Relaxed structures: Fd-3m LaPt2(100) on I41md NbAs(001)

2 cells of LaPt2(100) on 5 of NbAs(001), with [010] along [2-10]; the film is strained by −1.0% and −1.0% in the plane and +1.5% along its normal. The learned potential PET-MAD placed the film on the substrate, for up to three pairs of terminations. DFT then relaxed up to 6 Å on each side of the interface, with the rest of the substrate held and the rest of the film rigid, and the same atoms of each slab alone.

The interface (20 As, 12 La, 20 Nb and 24 Pt atoms), relaxed in r2SCAN+rVV10:
76
Lattice="3.4535 6.9071 0 -6.9071 3.4535 0 0 0 35.84" pbc="T T F"
As -1.729 1.72 6.676
As -5.183 5.173 6.676
As -1.729 5.173 6.676
As 1.724 5.173 6.676
As -1.729 8.627 6.676
Nb -3.453 3.447 7.6
Nb 0 3.447 7.6
Nb -3.453 6.901 7.6
Nb 0 6.901 7.6
Nb -3.453 10.354 7.6
As 0.001 1.72 9.599
As -3.453 5.173 9.599
As 0.001 5.173 9.599
As -3.453 8.627 9.599
As 0.001 8.627 9.599
Nb -5.179 3.448 10.572
Nb -1.725 3.448 10.572
Nb -5.179 6.902 10.572
Nb -1.725 6.902 10.572
Nb 1.728 6.902 10.572
As -3.446 3.443 12.535
As -0.002 3.463 12.522
As -3.448 6.886 12.523
As -0.005 6.908 12.535
As -3.452 10.355 12.509
Nb -1.708 1.742 13.489
Nb -5.182 5.171 13.476
Nb -1.724 5.175 13.539
Nb 1.73 5.177 13.476
Nb -1.743 8.609 13.491
As -5.189 3.415 15.413
As -5.183 6.898 15.404
As 1.736 6.936 15.406
As -1.641 3.444 15.558
As -1.804 6.909 15.561
Nb -3.449 1.725 16.346
Nb 0.095 1.685 16.37
Nb -3.488 5.091 16.412
Nb 0.043 5.263 16.414
Nb -3.554 8.658 16.364
Pt -3.996 3.069 18.536
Pt 1.528 4.823 18.491
Pt -4.936 5.579 18.496
Pt 0.591 7.326 18.535
La -1.088 2.979 18.994
La -2.327 7.425 18.999
Pt -5.646 3.915 20.493
Pt -3.044 4.826 20.467
Pt -0.365 5.578 20.463
Pt 2.243 6.477 20.492
La -3.428 1.744 21.316
La -5.16 6.925 21.343
Pt -0.438 1.316 22.412
Pt -1.286 3.894 22.4
Pt -2.116 6.501 22.405
Pt -2.964 9.079 22.411
La -4.312 4.334 23.336
La 0.909 6.063 23.335
Pt -2.14 2.176 24.354
Pt 0.449 3.039 24.363
Pt -3.867 7.356 24.354
Pt -1.278 8.219 24.363
La -6.882 3.471 25.334
La -1.702 5.198 25.334
Pt -3.855 3.028 26.36
Pt 1.325 4.755 26.36
Pt -4.73 5.64 26.355
Pt 0.451 7.366 26.355
La -0.84 2.604 27.297
La -2.566 7.785 27.297
Pt -5.639 3.885 28.258
Pt -2.96 4.787 28.27
Pt -0.459 5.612 28.258
Pt 2.22 6.514 28.27
La -3.429 1.743 29.227
La -5.156 6.924 29.227

The strained slab of Fd-3m LaPt2(100) alone (12 La and 24 Pt atoms), relaxed in r2SCAN+rVV10:
36
Lattice="3.4535 6.9071 0 -6.9071 3.4535 0 0 0 24" pbc="T T F"
Pt -3.852 3.014 6.707
Pt 1.329 4.741 6.706
Pt -4.732 5.655 6.715
Pt 0.448 7.382 6.714
La -0.83 2.572 7.023
La -2.584 7.834 7.018
Pt -5.587 3.897 8.56
Pt -2.991 4.762 8.565
Pt -0.407 5.623 8.567
Pt 2.189 6.489 8.558
La -3.43 1.739 9.384
La -5.155 6.92 9.384
Pt -0.401 1.295 10.482
Pt -1.27 3.902 10.479
Pt -2.129 6.476 10.483
Pt -2.997 9.084 10.479
La -4.288 4.329 11.437
La 0.889 6.055 11.437
Pt -2.137 2.168 12.429
Pt 0.453 3.031 12.438
Pt -3.863 7.349 12.429
Pt -1.274 8.211 12.438
La -6.879 3.464 13.409
La -1.698 5.19 13.409
Pt -3.852 3.02 14.435
Pt 1.329 4.747 14.435
Pt -4.726 5.632 14.431
Pt 0.454 7.359 14.431
La -0.836 2.597 15.373
La -2.563 7.777 15.373
Pt -5.636 3.877 16.333
Pt -2.957 4.78 16.345
Pt -0.455 5.604 16.333
Pt 2.224 6.506 16.345
La -3.425 1.736 17.302
La -5.152 6.916 17.302

The interface (20 As, 12 La, 20 Nb and 24 Pt atoms), relaxed in r2SCAN+rVV10:
76
Lattice="3.4535 6.9071 0 -6.9071 3.4535 0 0 0 35.84" pbc="T T F"
As -1.729 1.72 6.668
As -5.183 5.173 6.668
As -1.729 5.173 6.668
As 1.724 5.173 6.668
As -1.729 8.627 6.668
Nb -3.453 3.447 7.592
Nb 0 3.447 7.592
Nb -3.453 6.901 7.592
Nb 0 6.901 7.592
Nb -3.453 10.354 7.592
As 0.001 1.72 9.591
As -3.453 5.173 9.591
As 0.001 5.173 9.591
As -3.453 8.627 9.591
As 0.001 8.627 9.591
Nb -5.179 3.448 10.564
Nb -1.725 3.448 10.564
Nb -5.179 6.902 10.564
Nb -1.725 6.902 10.564
Nb 1.728 6.902 10.564
As -6.898 3.454 12.519
As -3.463 3.474 12.521
As 0.012 3.458 12.518
As -3.459 6.907 12.528
As 0.005 6.909 12.515
Nb -1.724 1.734 13.454
Nb -5.193 5.193 13.543
Nb -1.727 5.195 13.46
Nb 1.736 5.154 13.512
Nb -1.723 8.651 13.505
As -1.615 3.483 15.373
As -1.741 6.914 15.445
As 1.846 6.871 15.371
As -5.19 3.471 15.542
As 1.714 3.475 15.571
Nb -3.357 1.691 16.14
Nb -3.406 5.158 16.387
Nb -0.001 5.301 16.367
Nb -0.077 1.737 16.506
Nb -3.363 8.606 16.503
Pt -2.094 3.39 17.923
Pt 1.839 6.667 18.012
Pt -2.643 6.067 18.731
La 1.426 3.635 18.756
La -0.72 8.165 18.789
Pt -0.449 1.542 19.632
Pt -3.195 9.123 19.727
Pt -1.192 4.265 20.185
La -4.343 4.364 20.428
La 0.984 6.222 20.901
Pt -3.794 7.392 21.734
Pt -1.265 8.39 21.722
Pt -2.055 2.243 21.814
Pt 0.54 3.05 21.807
La -6.751 3.601 22.72
La -1.758 5.384 22.708
Pt -3.817 3.122 23.724
Pt 1.363 4.849 23.724
Pt -4.68 5.713 23.726
Pt 0.5 7.44 23.726
La -0.824 2.68 24.722
La -2.551 7.861 24.722
Pt -5.519 3.99 25.696
Pt -2.94 4.851 25.718
Pt -0.339 5.717 25.696
Pt 2.241 6.578 25.718
La -3.446 1.804 26.686
La 1.734 3.531 26.686
Pt -0.294 1.438 27.64
Pt -1.148 3.996 27.647
Pt -2.021 6.618 27.64
Pt -2.875 9.176 27.647
La -4.417 4.354 28.907
La 0.763 6.081 28.907
Pt -2.396 2.154 29.205
Pt -4.123 7.334 29.205

The strained slab of Fd-3m LaPt2(100) alone (12 La and 24 Pt atoms), relaxed in r2SCAN+rVV10:
36
Lattice="3.4535 6.9071 0 -6.9071 3.4535 0 0 0 24" pbc="T T F"
Pt -3.353 4.365 6.56
Pt 1.805 6.16 6.561
La -0.31 8.306 6.801
La 1.536 3.166 6.882
Pt -0.356 1.075 8.086
Pt -1.228 3.694 8.084
Pt -2.106 6.244 8.066
Pt -2.978 8.87 8.063
La -4.419 4.036 9.066
La 0.748 5.802 9.067
Pt -2.205 1.916 9.977
Pt -3.943 7.093 9.968
Pt 0.382 2.778 10.065
Pt -1.35 7.956 10.054
La -1.789 4.934 11.024
La -3.514 10.112 11.024
Pt -3.918 2.784 11.993
Pt 1.262 4.511 11.993
Pt -4.781 5.375 11.996
Pt 0.399 7.102 11.996
La -0.925 2.342 12.991
La -2.652 7.522 12.991
Pt -5.62 3.652 13.965
Pt -3.04 4.513 13.988
Pt -0.44 5.379 13.965
Pt 2.14 6.24 13.988
La -5.273 6.646 14.955
La -0.093 8.373 14.955
Pt -0.395 1.1 15.909
Pt -1.249 3.658 15.917
Pt -2.122 6.28 15.909
Pt -2.976 8.838 15.917
La -4.518 4.016 17.177
La 0.662 5.743 17.177
Pt -2.497 1.815 17.474
Pt -4.224 6.996 17.474

The interface (20 As, 12 La, 20 Nb and 24 Pt atoms), relaxed in r2SCAN+rVV10:
76
Lattice="3.4535 6.9071 0 -6.9071 3.4535 0 0 0 35.84" pbc="T T F"
As -1.729 1.72 6.93
As -5.183 5.173 6.93
As -1.729 5.173 6.93
As 1.724 5.173 6.93
As -1.729 8.627 6.93
Nb -3.453 3.447 7.854
Nb 0 3.447 7.854
Nb -3.453 6.901 7.854
Nb 0 6.901 7.854
Nb -3.453 10.354 7.854
As 0.001 1.72 9.853
As -3.453 5.173 9.853
As 0.001 5.173 9.853
As -3.453 8.627 9.853
As 0.001 8.627 9.853
Nb -5.179 3.448 10.826
Nb -1.725 3.448 10.826
Nb -5.179 6.902 10.826
Nb -1.725 6.902 10.826
Nb 1.728 6.902 10.826
As -3.455 3.426 12.785
As 0.001 3.452 12.777
As -3.455 6.907 12.776
As -0.003 6.911 12.789
As -3.453 10.339 12.783
Nb -5.175 5.139 13.735
Nb 1.721 5.198 13.742
Nb -1.718 1.711 13.762
Nb -1.737 5.197 13.754
Nb -1.733 8.607 13.783
As -5.082 6.89 15.62
As -1.782 3.511 15.687
As -5.223 3.365 15.769
As -1.669 6.893 15.797
As 1.662 6.908 15.804
Nb -0.011 1.786 16.286
Nb 0.11 5.019 16.569
Nb -3.522 5.14 16.657
Nb -3.396 1.901 16.915
Nb -3.585 8.516 16.853
La -6.328 4.363 18.619
La -1.333 6.419 18.75
Pt -3.406 3.961 19.12
Pt -4.151 6.618 19.108
Pt 1.825 5.706 19.171
Pt -2.553 1.358 19.372
La -0.424 3.606 19.89
La -2.091 8.789 20.464
Pt -0.797 0.478 21.336
Pt -5.132 4.904 21.284
Pt -2.55 5.586 21.349
Pt 0.107 6.474 21.374
La -2.837 2.662 22.22
La 2.119 4.342 22.18
Pt 0.054 2.205 23.273
Pt -5.94 3.074 23.271
Pt -0.796 4.797 23.294
Pt -1.682 7.398 23.258
La -3.818 5.225 24.26
La 1.362 6.952 24.26
Pt -4.258 2.196 25.224
Pt -1.655 3.063 25.218
Pt 0.923 3.922 25.224
Pt -3.382 8.243 25.218
La -6.404 4.357 26.316
La -1.224 6.084 26.316
Pt -2.527 1.351 27.138
Pt -3.383 3.922 27.131
Pt 1.797 5.649 27.131
Pt -4.254 6.531 27.138
La -0.353 3.492 28.723
La -2.08 8.672 28.723
Pt -0.73 0.495 28.988
Pt -5.152 4.774 28.997
Pt -2.457 5.676 28.988
Pt 0.028 6.501 28.997

The strained slab of Fd-3m LaPt2(100) alone (12 La and 24 Pt atoms), relaxed in r2SCAN+rVV10:
36
Lattice="3.4535 6.9071 0 -6.9071 3.4535 0 0 0 25.6" pbc="T T F"
La -3.56 5.769 6.788
La 0.172 1.028 8.356
Pt -3.619 3.953 8.848
La -0.665 4.596 8.945
Pt -4.617 6.514 9.085
Pt -2.431 1.588 9.196
Pt 2.032 5.686 9.169
La -1.982 8.366 9.796
Pt -5.174 4.609 11.037
Pt -2.62 5.659 10.982
Pt 0.013 6.52 11.012
Pt -0.846 0.44 11.195
La -2.751 2.732 11.841
La 1.99 4.266 11.856
Pt -0.825 4.772 12.989
Pt -1.712 7.366 12.977
Pt -2.528 9.896 13.013
Pt 0.108 2.146 13.062
La -3.849 5.199 13.983
La 1.331 6.925 13.983
Pt -4.289 2.169 14.947
Pt -1.686 3.036 14.941
Pt 0.892 3.896 14.947
Pt -3.413 8.217 14.941
La -6.435 4.331 16.04
La -1.254 6.057 16.04
Pt -2.558 1.324 16.861
Pt -3.414 3.895 16.854
Pt 1.766 5.622 16.854
Pt -4.285 6.505 16.861
La -0.384 3.466 18.447
La -2.11 8.646 18.447
Pt -0.761 0.469 18.711
Pt -5.183 4.748 18.72
Pt -2.488 5.649 18.711
Pt -0.003 6.474 18.72
